Relaxed structures from a DFT study of one HF molecule in amorphous sp²-bonded BN

They can include metastable forms, forms that only their symmetry keeps from distorting, and reference structures, such as a clean host or a free molecule. Many lattices were held, and may come from another functional. Learned potentials proposed many of the starting structures, and made any amorphous part.

A cell of the film with one added HF (66 B, 1 F, 1 H and 66 N atoms), relaxed in r2SCAN+rVV10:
134
Lattice="10.8452 0.2062 -0.0122 0.2051 10.6247 0.0853 -0.0116 0.0853 10.9186" pbc="T T T"
N 4.727 0.27 0.108
N 6.764 1.637 0.134
B 10.399 2.666 0.254
N 2.483 3.754 0.268
B 3.375 4.909 0.366
N 10.795 1.311 0.63
B 1.031 7.729 0.61
B 1.376 1.159 0.92
N 10.562 7.464 0.888
B 10.132 10.766 0.939
N 8.862 4.983 1.041
B 5.65 5.642 0.987
B 3.198 8.92 1.137
N 0.094 3.501 1.167
N 4.438 4.931 1.331
B 1.484 3.707 1.371
B 6.952 1.25 1.521
N 1.99 8.216 1.61
B 5.002 10.548 1.562
B 10.015 4.584 1.825
B 8.103 6.012 1.785
N 6.664 5.937 1.995
N 4.089 9.555 2.082
N 1.985 1.224 2.231
B 10.031 7.622 2.205
N 5.803 0.66 2.259
N 8.119 1.721 2.3
N 9.739 10.363 2.325
B 2.863 2.404 2.498
B 4.515 4.112 2.537
N 2.135 3.717 2.637
N 4.237 2.629 2.66
N 8.858 6.93 2.664
B 8.911 0.751 3.043
B 5.435 1.856 2.957
B 1.527 7.904 2.993
N 10.246 4.978 3.223
N 10.922 8.304 3.164
B 10.732 9.716 3.184
B 7.772 2.657 3.343
B 1.75 0.407 3.406
B 6.24 5.743 3.396
B 3.934 9.688 3.55
N 5.295 4.673 3.587
B 9.527 6.137 3.71
N 6.405 2.573 3.76
B 1.719 3.959 4.002
N 0.726 10.416 4.036
N 3.01 0.125 4.092
B 10.179 3.74 4.065
N 2.273 7.356 4.072
N 8.831 3.236 4.225
N 4.458 8.704 4.443
N 9.116 0.851 4.539
B 5.762 3.645 4.501
B 3.687 7.469 4.468
N 0.653 3.11 4.621
N 6.748 6.375 4.65
N 2.461 4.982 4.654
B 10.484 0.644 4.934
B 1.701 6.226 4.87
N 9.327 6.334 5.133
B 8.65 2.115 5.214
N 4.316 6.442 5.217
B 3.265 0.551 5.44
B 7.945 5.998 5.402
B 1.169 2.066 5.475
B 5.665 6.903 5.467
B 3.471 5.349 5.616
N 2.604 1.808 5.818
B 4.849 9.094 5.802
N 5.748 3.626 5.942
N 0.194 1.177 6.117
N 0.881 6.127 6.082
B 10.294 6.227 6.214
B 7.202 3.784 6.306
N 8.006 2.515 6.421
N 5.727 8.07 6.444
H 7.239 8.792 6.428
N 4.394 10.373 6.358
N 7.701 5.098 6.547
F 8.111 9.22 6.533
B 5.237 2.48 6.711
N 5.971 1.264 7.048
N 3.145 5.212 7.034
B 1.774 5.694 7.227
B 2.783 2.069 7.272
B 4.984 0.217 7.447
B 7.319 1.675 7.42
B 0.365 1.264 7.538
N 4.057 2.607 7.623
N 9.758 5.974 7.554
B 8.372 5.586 7.721
B 4.271 5.514 7.917
B 5.559 7.741 7.893
N 1.681 1.661 8.117
N 4.53 6.895 8.422
N 5.234 4.583 8.541
N 10.177 1.238 8.575
N 1.233 5.858 8.555
B 10.642 5.965 8.674
N 7.786 1.798 8.771
B 4.612 3.296 8.803
N 6.625 8.203 8.797
N 5.148 10.164 8.814
N 7.543 5.886 8.9
B 9.169 2.209 9.1
B 6.474 9.549 9.187
B 6.238 5.445 9.321
B 7.642 7.341 9.321
B 1.732 0.969 9.406
N 1.327 10.231 9.523
B 10.745 10.793 9.558
B 1.939 6.52 9.654
B 7.322 1.037 9.917
B 4.452 6.561 9.883
N 7.525 10.18 9.906
N 10.055 5.814 9.997
B 2.029 9.068 9.952
N 4.45 2.648 10.108
N 9.519 3.23 10.119
N 1.338 7.781 10.088
N 8.706 7.945 10.107
B 4.38 10.117 10.117
B 8.68 9.405 10.245
N 3.179 6.076 10.34
N 5.698 6.167 10.513
B 3.04 2.671 10.62
B 9.36 4.715 10.567
B 9.785 7.118 10.631
N 3.369 9.188 10.581
N 9.845 10.209 10.623
N 2.194 1.494 10.652
B 5.29 1.631 10.683

A cell of the film with one added HF (66 B, 1 F, 1 H and 66 N atoms), relaxed in r2SCAN+rVV10:
134
Lattice="10.8452 0.2062 -0.0122 0.2051 10.6247 0.0853 -0.0116 0.0853 10.9186" pbc="T T T"
N 4.739 0.244 0.062
N 6.763 1.629 0.127
B 10.397 2.666 0.267
N 2.484 3.764 0.257
B 3.378 4.918 0.345
N 10.789 1.314 0.645
B 1.021 7.73 0.62
B 1.373 1.164 0.926
N 10.561 7.449 0.912
B 5.648 5.665 0.976
B 10.126 10.768 0.955
N 8.858 4.98 1.054
B 3.187 8.924 1.111
N 0.097 3.506 1.173
N 4.443 4.94 1.31
B 1.487 3.719 1.368
B 6.944 1.245 1.515
B 4.996 10.544 1.527
N 1.981 8.231 1.608
B 10.015 4.584 1.835
B 8.102 6.016 1.789
N 6.661 5.956 1.983
N 4.075 9.567 2.053
N 5.787 0.659 2.236
N 1.977 1.241 2.237
B 10.027 7.621 2.222
N 8.107 1.712 2.306
N 9.728 10.362 2.339
B 2.859 2.416 2.493
B 4.522 4.115 2.514
N 4.235 2.635 2.637
N 2.139 3.736 2.633
N 8.852 6.929 2.678
B 5.423 1.851 2.944
B 1.522 7.908 2.992
B 8.893 0.742 3.056
N 10.24 4.975 3.235
N 10.917 8.313 3.173
B 10.73 9.723 3.193
B 7.759 2.647 3.349
B 1.748 0.416 3.407
B 6.241 5.746 3.385
B 3.928 9.687 3.525
N 5.305 4.668 3.565
B 9.521 6.133 3.721
N 6.39 2.556 3.764
B 1.718 3.959 4.001
N 0.718 10.433 4.039
N 3.01 0.126 4.077
B 10.176 3.731 4.067
N 2.262 7.341 4.061
N 8.824 3.224 4.228
B 3.681 7.461 4.442
N 4.449 8.696 4.408
B 5.753 3.642 4.492
N 9.095 0.835 4.561
N 0.653 3.1 4.613
N 6.746 6.375 4.637
N 2.45 4.972 4.677
B 10.479 0.651 4.941
B 1.694 6.223 4.877
N 9.321 6.339 5.144
B 8.64 2.116 5.225
N 4.316 6.429 5.181
B 3.275 0.548 5.427
B 7.935 6.007 5.402
B 5.656 6.909 5.445
B 1.169 2.062 5.477
B 3.47 5.358 5.618
N 2.602 1.799 5.818
B 4.864 9.089 5.769
N 5.735 3.632 5.934
N 0.183 1.185 6.125
N 0.875 6.124 6.091
B 10.292 6.211 6.222
B 7.186 3.796 6.301
N 4.423 10.384 6.319
N 7.994 2.531 6.427
N 5.691 8.065 6.412
N 7.682 5.11 6.549
B 5.225 2.488 6.708
N 3.154 5.251 7.047
N 5.965 1.275 7.062
B 1.771 5.709 7.238
B 2.781 2.058 7.274
B 4.997 0.193 7.417
B 7.308 1.699 7.434
B 0.366 1.254 7.548
N 4.048 2.626 7.619
N 9.755 5.948 7.56
B 8.37 5.566 7.724
B 5.632 7.763 7.837
F 2.612 8.39 7.783
B 4.288 5.53 7.923
H 3.427 7.808 7.986
N 1.685 1.642 8.122
N 4.543 6.946 8.408
N 10.176 1.234 8.585
N 5.237 4.601 8.552
N 1.221 5.832 8.567
B 10.636 5.94 8.685
N 6.72 8.194 8.715
N 7.788 1.797 8.776
B 4.606 3.305 8.8
N 5.168 10.094 8.77
N 7.557 5.861 8.917
B 9.172 2.207 9.11
B 6.51 9.528 9.144
B 6.252 5.443 9.338
B 7.684 7.325 9.31
B 1.734 0.954 9.416
N 1.314 10.229 9.551
B 10.747 10.793 9.581
B 1.914 6.515 9.658
B 7.325 1.027 9.917
B 4.452 6.597 9.88
B 2.027 9.036 9.89
N 7.533 10.167 9.894
N 10.053 5.803 10.009
N 4.448 2.645 10.101
N 9.513 3.226 10.131
N 1.312 7.766 10.106
N 8.721 7.936 10.121
B 4.392 10.076 10.079
N 3.182 6.088 10.316
B 8.687 9.396 10.259
N 5.702 6.205 10.5
N 3.371 9.16 10.549
B 3.037 2.672 10.618
B 9.354 4.708 10.58
B 9.798 7.107 10.648
N 9.839 10.208 10.643
N 2.193 1.494 10.659
B 5.29 1.618 10.662

A cell of the film with one added HF (66 B, 1 F, 1 H and 66 N atoms), relaxed in r2SCAN+rVV10:
134
Lattice="10.8452 0.2062 -0.0122 0.2051 10.6247 0.0853 -0.0116 0.0853 10.9186" pbc="T T T"
N 4.745 0.249 0.098
N 6.78 1.608 0.136
B 10.399 2.661 0.253
N 2.483 3.75 0.264
B 3.373 4.908 0.36
N 10.796 1.308 0.625
B 1.046 7.719 0.596
B 1.376 1.159 0.929
N 10.583 7.429 0.882
N 8.864 4.978 1.027
B 5.649 5.63 0.986
B 10.137 10.761 0.952
B 3.203 8.923 1.131
N 0.09 3.498 1.167
N 4.431 4.932 1.332
B 1.481 3.71 1.365
B 6.946 1.231 1.531
N 1.992 8.215 1.596
B 5.003 10.545 1.559
B 10.01 4.583 1.819
B 8.097 5.988 1.767
F 7.178 8.834 1.826
N 6.669 5.902 1.997
N 4.069 9.574 2.079
N 1.965 1.234 2.249
B 10.059 7.612 2.184
N 5.776 0.688 2.259
N 8.11 1.707 2.316
N 9.762 10.375 2.344
H 7.707 8.25 2.384
B 2.844 2.413 2.51
B 4.498 4.121 2.543
N 2.119 3.733 2.634
N 8.84 6.951 2.643
N 4.213 2.643 2.679
B 5.415 1.873 2.958
B 1.532 7.903 2.977
B 8.91 0.748 3.057
N 10.221 4.99 3.219
N 10.924 8.301 3.151
B 10.744 9.718 3.197
B 7.76 2.652 3.349
B 1.747 0.411 3.423
B 6.233 5.737 3.398
B 3.929 9.698 3.548
N 5.279 4.678 3.591
B 9.508 6.148 3.709
N 6.395 2.584 3.76
B 1.711 3.968 4.001
N 3.009 0.138 4.097
B 10.17 3.747 4.066
N 2.269 7.362 4.058
N 0.727 10.409 4.065
N 8.829 3.23 4.227
B 3.687 7.476 4.447
N 4.451 8.711 4.432
B 5.748 3.651 4.504
N 9.105 0.84 4.563
N 0.645 3.121 4.622
N 6.74 6.39 4.638
N 2.45 4.99 4.652
B 1.699 6.238 4.862
B 10.483 0.649 4.95
N 9.313 6.36 5.129
B 8.645 2.121 5.224
N 4.311 6.44 5.186
B 3.262 0.556 5.448
B 7.928 6.013 5.399
B 1.162 2.08 5.484
B 5.649 6.922 5.46
B 3.469 5.361 5.604
N 2.595 1.816 5.827
B 4.854 9.089 5.803
N 5.735 3.629 5.945
N 0.184 1.195 6.13
N 0.877 6.139 6.074
B 10.291 6.23 6.205
B 7.186 3.794 6.304
N 7.995 2.53 6.424
N 5.677 8.063 6.437
N 4.382 10.378 6.362
N 7.692 5.108 6.537
B 5.227 2.479 6.713
N 5.967 1.262 7.047
N 3.151 5.226 7.026
B 1.779 5.702 7.217
B 2.777 2.07 7.282
B 4.983 0.204 7.441
B 7.306 1.694 7.427
N 9.758 5.966 7.544
B 0.363 1.262 7.552
N 4.053 2.605 7.632
B 8.37 5.579 7.715
B 4.279 5.518 7.917
B 5.575 7.742 7.87
N 1.677 1.659 8.131
N 4.551 6.893 8.428
N 5.234 4.577 8.545
N 1.236 5.855 8.544
N 10.172 1.221 8.583
B 10.647 5.952 8.663
N 7.782 1.806 8.771
B 4.615 3.291 8.811
N 6.668 8.195 8.753
N 5.167 10.141 8.804
N 7.552 5.867 8.903
B 9.167 2.201 9.1
B 6.501 9.537 9.159
B 6.24 5.441 9.322
B 7.662 7.329 9.308
B 1.739 0.965 9.419
N 1.333 10.228 9.535
B 1.948 6.516 9.643
B 10.75 10.786 9.579
B 7.332 1.022 9.913
B 4.464 6.562 9.883
B 2.042 9.063 9.949
N 7.554 10.171 9.869
N 10.065 5.796 9.986
N 4.461 2.639 10.118
N 9.521 3.222 10.115
N 1.345 7.777 10.076
N 8.727 7.931 10.097
B 4.402 10.096 10.109
N 3.186 6.072 10.331
B 8.69 9.389 10.254
N 5.707 6.163 10.517
B 3.05 2.663 10.631
B 9.362 4.703 10.553
B 9.797 7.098 10.62
N 3.383 9.176 10.573
N 9.854 10.191 10.644
N 2.203 1.486 10.667
B 5.304 1.613 10.681

A cell of the film with one added HF (66 B, 1 F, 1 H and 66 N atoms), relaxed in r2SCAN+rVV10:
134
Lattice="11.0227 0.1181 -0.1076 0.1156 10.664 0.1568 -0.1071 0.159 11.0106" pbc="T T T"
N 5.827 4.476 0.11
B 5.738 10.067 0.152
N 8.46 4.007 0.325
B 9.554 4.973 0.311
B 2.398 0.998 0.443
N 10.795 2.919 0.381
B 9.242 2.783 0.469
N 3.328 4.398 0.55
N 8.651 1.456 0.612
N 8.199 7.722 0.552
B 7.107 4.539 0.808
B 4.64 4.988 0.828
N 2.146 2.311 0.974
B 10.249 9.416 1.044
B 7.777 9.025 1.089
B 3.547 9.588 1.232
N 6.373 9.412 1.268
B 0.738 2.172 1.362
N 8.884 9.803 1.399
B 2.753 3.511 1.531
N 9.698 5.829 1.507
B 8.808 7.04 1.631
N 2.516 10.544 1.582
B 8.852 0.496 1.711
N 4.801 6.077 1.713
N 7.159 5.349 1.988
N 4.111 8.447 1.954
N 0.349 9.471 2.049
B 5.567 8.539 2.091
B 6.114 6.311 2.23
B 1.185 10.629 2.197
B 3.813 7.027 2.256
N 0.478 1.27 2.444
B 10.947 5.904 2.387
B 8.464 5.583 2.709
N 0.506 7.049 2.81
B 11.058 8.573 2.899
N 2.684 3.719 3.008
N 8.625 7.072 3.043
N 6.256 7.581 2.974
N 9.31 0.551 3.094
F 6.97 2.674 3.123
N 0.226 4.461 3.09
B 10.369 1.524 3.251
N 2.934 6.559 3.285
H 7.649 3.338 3.364
B 10.071 3.907 3.528
B 1.455 3.866 3.717
N 8.776 4.53 3.691
B 1.699 7.157 3.654
B 7.514 7.65 3.72
B 3.664 3.719 4.097
N 10.244 2.612 4.202
N 10.456 8.984 4.167
B 9.545 10.11 4.274
B 3.743 6.141 4.437
N 4.444 4.882 4.51
N 1.546 7.859 4.883
N 3.555 2.675 5.13
B 8.679 4.847 5.142
N 1.332 3.523 5.176
N 7.598 7.986 5.151
B 0.182 8.171 5.299
B 0.031 3 5.429
N 8.773 10.221 5.512
N 3.724 6.999 5.596
B 5.297 4.64 5.67
N 9.237 6.107 5.657
B 4.769 2.267 5.76
N 5.792 3.268 5.827
B 7.67 9.324 5.762
B 2.577 7.804 5.871
B 7.135 2.847 6.019
B 2.481 3.041 6.011
N 8.144 3.884 6.046
B 8.089 6.984 6.059
B 8.639 0.712 6.269
N 4.888 0.934 6.343
N 7.381 1.44 6.253
B 6.262 0.495 6.361
N 10.945 7.827 6.53
N 10.469 3.181 6.631
N 5.548 5.7 6.617
B 10.243 6.525 6.648
B 4.751 6.916 6.588
N 6.659 9.75 6.691
B 9.186 3.655 7.034
N 2.349 8.412 7.196
N 9.742 0.862 7.262
B 10.656 1.97 7.413
N 7.531 6.783 7.442
N 2.665 3.056 7.479
N 4.834 8.095 7.492
B 6.613 5.655 7.641
B 0.998 8.078 7.633
B 4.337 0.715 7.69
B 6.121 8.794 7.68
B 3.649 8.89 7.758
N 10.489 5.909 7.927
B 3.916 3.075 8.337
N 3.838 10.229 8.44
N 0.67 1.897 8.468
B 1.591 3.033 8.508
N 8.981 3.882 8.45
N 4.708 1.876 8.596
B 7.913 7.611 8.6
B 9.854 10.858 8.723
N 6.58 4.682 8.757
B 9.893 4.938 8.803
B 10.472 7.047 8.845
N 7.028 8.735 8.866
B 7.611 3.683 8.991
N 0.529 7.921 9.017
B 1 0.761 9.252
B 5.957 1.648 9.321
N 4.078 4.199 9.255
N 9.123 7.407 9.332
B 7.418 10.046 9.404
N 0.137 10.393 9.44
N 7.172 2.376 9.491
N 8.621 10.745 9.472
N 1.579 3.844 9.711
B 5.443 4.476 9.701
B 0.144 8.997 9.882
B 3.465 10.576 9.866
N 6.346 0.313 10.023
N 2.233 0.721 10.044
B 2.924 4.24 10.165
N 10.397 5.15 10.213
B 7.862 1.221 10.256
B 0.293 3.915 10.529
B 9.17 8.04 10.587
N 10.342 8.768 10.909
N 4.223 10.14 11.027

A cell of the film with one added HF (66 B, 1 F, 1 H and 66 N atoms), relaxed in r2SCAN+rVV10:
134
Lattice="11.0227 0.1181 -0.1076 0.1156 10.664 0.1568 -0.1071 0.159 11.0106" pbc="T T T"
N 5.829 4.477 0.111
B 5.735 10.062 0.161
N 10.784 2.918 0.346
N 8.457 4.018 0.311
B 9.55 4.985 0.305
B 2.395 0.983 0.433
B 9.238 2.793 0.457
N 3.324 4.395 0.538
N 8.632 1.47 0.622
N 8.194 7.729 0.558
B 7.111 4.543 0.814
B 4.636 4.983 0.826
N 2.137 2.305 0.939
B 7.777 9.031 1.1
B 10.251 9.424 1.05
B 3.544 9.578 1.235
B 0.725 2.169 1.327
N 6.37 9.414 1.285
N 8.884 9.812 1.405
B 2.747 3.495 1.506
N 9.694 5.834 1.503
B 8.805 7.044 1.635
N 2.525 10.545 1.585
B 8.855 0.505 1.716
N 4.797 6.057 1.726
N 7.157 5.317 2.019
N 4.107 8.43 1.952
B 5.562 8.524 2.095
N 0.352 9.477 2.054
B 6.11 6.288 2.249
B 1.19 10.636 2.205
B 3.806 7.013 2.26
N 0.466 1.277 2.409
B 10.953 5.9 2.368
B 8.477 5.579 2.727
N 0.5 7.049 2.803
B 11.06 8.574 2.899
N 2.691 3.688 2.986
N 0.248 4.451 3.041
N 8.617 7.083 3.041
N 6.246 7.565 2.98
N 9.307 0.57 3.102
B 10.385 1.533 3.251
N 2.921 6.543 3.283
B 10.086 3.911 3.519
B 1.461 3.876 3.691
N 8.843 4.571 3.714
B 1.686 7.146 3.655
B 7.508 7.649 3.723
B 3.65 3.7 4.079
N 10.287 2.616 4.203
N 10.454 8.986 4.165
B 9.553 10.117 4.277
B 3.721 6.126 4.438
N 4.413 4.859 4.514
H 2.624 1.175 4.81
F 1.987 0.44 4.861
N 1.531 7.832 4.888
N 3.539 2.624 5.105
B 8.687 4.847 5.142
N 1.35 3.573 5.168
N 7.584 7.992 5.152
B 0.176 8.176 5.301
B 0.054 3.017 5.425
N 8.78 10.223 5.516
N 3.713 6.983 5.595
B 4.774 2.246 5.745
B 5.294 4.626 5.653
N 9.215 6.121 5.678
N 5.798 3.25 5.771
B 7.677 9.325 5.765
B 2.565 7.793 5.872
B 7.147 2.845 6.007
B 2.481 3.089 6.014
N 8.153 3.876 6.05
B 8.074 6.993 6.067
N 7.384 1.438 6.245
B 8.646 0.714 6.271
N 4.895 0.927 6.34
B 6.272 0.489 6.367
N 10.932 7.847 6.537
N 10.495 3.197 6.632
N 5.551 5.684 6.6
B 4.749 6.905 6.577
B 10.23 6.543 6.652
N 6.671 9.749 6.704
B 9.2 3.653 7.033
N 2.347 8.4 7.197
N 9.739 0.878 7.268
B 10.672 1.973 7.401
N 2.674 3.085 7.464
N 7.507 6.797 7.45
N 4.835 8.085 7.477
B 6.607 5.653 7.635
B 0.991 8.086 7.636
B 4.336 0.705 7.687
B 6.122 8.784 7.682
B 3.648 8.879 7.746
N 10.484 5.922 7.928
B 3.922 3.077 8.332
N 0.694 1.891 8.448
N 8.987 3.882 8.449
N 3.845 10.218 8.434
B 1.591 3.044 8.494
N 4.705 1.873 8.587
B 7.902 7.615 8.611
B 9.848 10.87 8.727
N 6.579 4.679 8.752
B 9.89 4.948 8.799
B 10.468 7.054 8.852
N 7.015 8.737 8.88
B 7.615 3.683 8.987
N 0.524 7.93 9.022
B 1.007 0.756 9.239
B 5.953 1.648 9.321
N 4.083 4.199 9.25
N 9.116 7.416 9.336
B 7.412 10.047 9.411
N 0.129 10.402 9.442
N 7.167 2.376 9.488
N 8.615 10.749 9.476
N 1.575 3.857 9.693
B 5.448 4.476 9.7
B 0.137 9.005 9.885
B 3.467 10.556 9.862
N 6.342 0.318 10.035
N 2.235 0.7 10.036
B 2.921 4.245 10.152
N 10.396 5.166 10.209
B 7.852 1.222 10.261
B 0.286 3.924 10.512
B 9.164 8.048 10.592
N 10.336 8.776 10.914
N 4.223 10.121 11.026

A cell of the film with one added HF (66 B, 1 F, 1 H and 66 N atoms), relaxed in r2SCAN+rVV10:
134
Lattice="11.0227 0.1181 -0.1076 0.1156 10.664 0.1568 -0.1071 0.159 11.0106" pbc="T T T"
N 5.831 4.479 0.112
B 5.742 10.072 0.149
N 8.458 4.014 0.322
B 9.555 4.977 0.314
B 2.389 0.998 0.448
N 10.784 2.91 0.373
B 9.236 2.791 0.464
N 3.329 4.387 0.549
N 8.207 7.709 0.543
N 8.631 1.465 0.607
B 7.109 4.543 0.817
B 4.638 4.984 0.828
N 2.128 2.306 0.987
B 10.253 9.399 1.033
B 7.781 9.013 1.069
N 6.378 9.394 1.248
B 3.543 9.589 1.228
B 0.72 2.166 1.367
N 8.889 9.8 1.369
B 2.749 3.507 1.531
N 9.7 5.827 1.511
B 8.811 7.036 1.631
N 2.498 10.535 1.577
B 8.847 0.49 1.669
N 4.797 6.069 1.715
N 4.11 8.443 1.94
N 7.156 5.325 2.018
B 5.567 8.53 2.076
N 0.334 9.455 2.055
B 6.108 6.297 2.243
B 1.169 10.614 2.194
B 3.81 7.026 2.252
N 0.444 1.247 2.438
B 10.953 5.884 2.383
B 8.471 5.584 2.73
N 0.496 7.035 2.827
B 11.043 8.557 2.904
N 2.693 3.715 3.006
N 8.617 7.092 3.035
N 6.245 7.575 2.971
N 9.23 0.579 3.097
N 0.24 4.431 3.054
B 10.342 1.526 3.251
N 2.93 6.564 3.283
F 6.613 1.135 3.453
H 7.58 1.079 3.472
B 10.067 3.906 3.525
B 1.456 3.855 3.705
N 8.833 4.579 3.719
B 1.695 7.159 3.656
B 7.505 7.66 3.715
B 3.666 3.729 4.093
N 10.239 2.599 4.205
N 10.448 8.993 4.17
B 9.533 10.105 4.282
B 3.743 6.147 4.432
N 4.452 4.893 4.495
N 1.547 7.877 4.879
N 3.561 2.694 5.135
B 8.686 4.859 5.147
N 7.582 8.001 5.145
N 1.329 3.518 5.166
B 0.184 8.183 5.303
B 0.03 2.993 5.424
N 8.77 10.229 5.517
B 5.313 4.645 5.647
N 3.721 7.002 5.594
B 4.784 2.275 5.74
N 9.224 6.135 5.671
N 5.819 3.271 5.774
B 7.657 9.334 5.76
B 2.579 7.815 5.867
B 7.156 2.857 6.016
B 2.48 3.05 6.009
N 8.16 3.894 6.058
B 8.078 7.003 6.059
B 8.645 0.715 6.288
N 4.896 0.951 6.342
N 7.394 1.451 6.28
B 6.268 0.508 6.363
N 10.949 7.838 6.532
N 10.478 3.175 6.633
N 5.55 5.699 6.607
B 4.751 6.917 6.584
B 10.238 6.537 6.65
N 6.659 9.761 6.698
B 9.198 3.656 7.041
N 2.354 8.425 7.191
N 9.755 0.854 7.269
B 10.665 1.965 7.414
N 7.513 6.802 7.441
N 2.662 3.066 7.478
N 4.835 8.097 7.488
B 6.61 5.662 7.636
B 1.005 8.086 7.63
B 4.34 0.728 7.684
B 6.122 8.797 7.68
B 3.655 8.898 7.755
N 10.497 5.912 7.925
B 3.914 3.088 8.333
N 3.846 10.239 8.438
N 0.675 1.895 8.471
B 1.592 3.034 8.508
N 8.99 3.885 8.458
N 4.706 1.889 8.592
B 7.91 7.62 8.597
B 9.86 10.859 8.732
N 6.582 4.69 8.756
B 9.899 4.944 8.805
B 10.477 7.054 8.835
N 7.026 8.742 8.871
B 7.616 3.692 8.989
N 0.538 7.925 9.012
B 1.005 0.764 9.259
B 5.953 1.661 9.315
N 4.079 4.211 9.254
N 9.127 7.414 9.317
B 7.418 10.052 9.401
N 7.169 2.385 9.484
N 0.141 10.395 9.457
N 8.622 10.751 9.473
N 1.579 3.842 9.714
B 5.446 4.484 9.7
B 0.153 8.994 9.883
B 3.472 10.588 9.865
N 6.347 0.325 10.019
N 2.239 0.731 10.045
B 7.849 1.225 10.242
B 2.924 4.242 10.164
N 10.402 5.154 10.218
B 0.292 3.912 10.53
B 9.178 8.028 10.578
N 10.353 8.748 10.906
N 4.226 10.155 11.03

A cell of the film with one added HF (66 B, 1 F, 1 H and 66 N atoms), relaxed in r2SCAN+rVV10:
134
Lattice="11.0227 0.1181 -0.1076 0.1156 10.664 0.1568 -0.1071 0.159 11.0106" pbc="T T T"
N 5.834 4.47 0.109
B 5.739 10.071 0.147
N 8.462 4.009 0.318
B 9.557 4.975 0.313
B 2.395 0.991 0.436
N 10.791 2.903 0.369
B 9.243 2.784 0.468
N 3.33 4.387 0.537
N 8.632 1.463 0.624
N 8.193 7.717 0.551
B 7.114 4.537 0.815
B 4.64 4.978 0.822
N 2.14 2.303 0.97
B 10.248 9.41 1.048
B 7.774 9.021 1.087
B 3.54 9.576 1.213
N 6.37 9.412 1.265
B 0.732 2.162 1.361
N 8.881 9.801 1.395
B 2.75 3.505 1.519
N 9.695 5.828 1.509
B 8.804 7.037 1.633
N 2.507 10.531 1.562
B 8.848 0.491 1.711
N 4.796 6.053 1.718
N 4.106 8.422 1.908
N 7.156 5.316 2.017
B 5.556 8.523 2.071
N 0.344 9.459 2.056
B 6.106 6.287 2.242
B 3.805 7.015 2.246
B 1.184 10.616 2.198
N 0.473 1.257 2.442
B 10.951 5.886 2.379
B 8.473 5.579 2.729
N 0.497 7.034 2.816
B 11.052 8.558 2.905
N 2.694 3.718 2.994
N 0.238 4.431 3.05
N 8.611 7.083 3.038
N 6.241 7.569 2.963
N 9.293 0.554 3.097
B 10.366 1.52 3.254
N 2.931 6.566 3.284
B 10.07 3.9 3.525
B 1.456 3.855 3.696
N 8.834 4.574 3.72
B 1.691 7.153 3.659
B 7.498 7.652 3.713
B 3.664 3.742 4.082
N 10.248 2.599 4.208
N 10.447 8.979 4.171
B 9.544 10.105 4.274
B 3.74 6.153 4.435
N 4.455 4.897 4.489
N 1.532 7.844 4.888
F 3.604 10.001 4.997
N 3.562 2.697 5.12
B 8.688 4.855 5.147
N 7.575 7.995 5.144
N 1.335 3.521 5.16
B 0.175 8.168 5.306
B 0.035 2.997 5.422
N 8.77 10.223 5.515
H 4.161 10.635 5.52
B 5.314 4.65 5.64
N 3.713 6.992 5.602
B 4.777 2.292 5.73
N 9.219 6.13 5.678
N 5.819 3.267 5.762
B 7.665 9.327 5.756
B 2.579 7.831 5.861
B 7.159 2.853 6.007
B 2.479 3.05 5.998
N 8.161 3.883 6.058
B 8.075 6.999 6.06
B 8.647 0.709 6.276
N 4.877 0.932 6.301
N 7.383 1.441 6.262
B 6.277 0.496 6.363
N 10.936 7.841 6.542
N 10.488 3.187 6.633
N 5.551 5.693 6.605
B 4.743 6.911 6.584
B 10.233 6.54 6.657
N 6.651 9.756 6.689
B 9.204 3.656 7.041
N 2.345 8.412 7.2
N 9.746 0.864 7.265
B 10.665 1.97 7.406
N 7.51 6.801 7.444
N 2.671 3.06 7.467
N 4.831 8.09 7.492
B 6.61 5.658 7.636
B 0.999 8.082 7.638
B 4.344 0.731 7.685
B 6.118 8.788 7.68
B 3.646 8.891 7.743
N 10.493 5.915 7.932
B 3.924 3.086 8.318
N 3.847 10.243 8.418
N 0.682 1.89 8.456
B 1.596 3.03 8.498
N 8.995 3.884 8.456
N 4.735 1.89 8.56
B 7.909 7.619 8.602
B 9.858 10.863 8.729
N 6.585 4.682 8.752
B 9.903 4.944 8.808
B 10.472 7.054 8.848
N 7.027 8.746 8.865
B 7.624 3.69 8.991
N 0.53 7.926 9.024
B 1.007 0.759 9.246
N 4.084 4.197 9.247
B 5.971 1.656 9.31
N 9.12 7.409 9.331
B 7.421 10.053 9.403
N 0.139 10.397 9.449
N 7.181 2.382 9.489
N 8.624 10.751 9.476
N 1.581 3.838 9.702
B 5.451 4.474 9.697
B 0.143 8.998 9.888
B 3.473 10.582 9.853
N 6.349 0.324 10.022
N 2.244 0.728 10.03
B 2.925 4.236 10.154
N 10.406 5.15 10.22
B 7.859 1.224 10.26
B 0.295 3.907 10.526
B 9.166 8.038 10.588
N 10.337 8.766 10.911
N 4.227 10.142 11.013
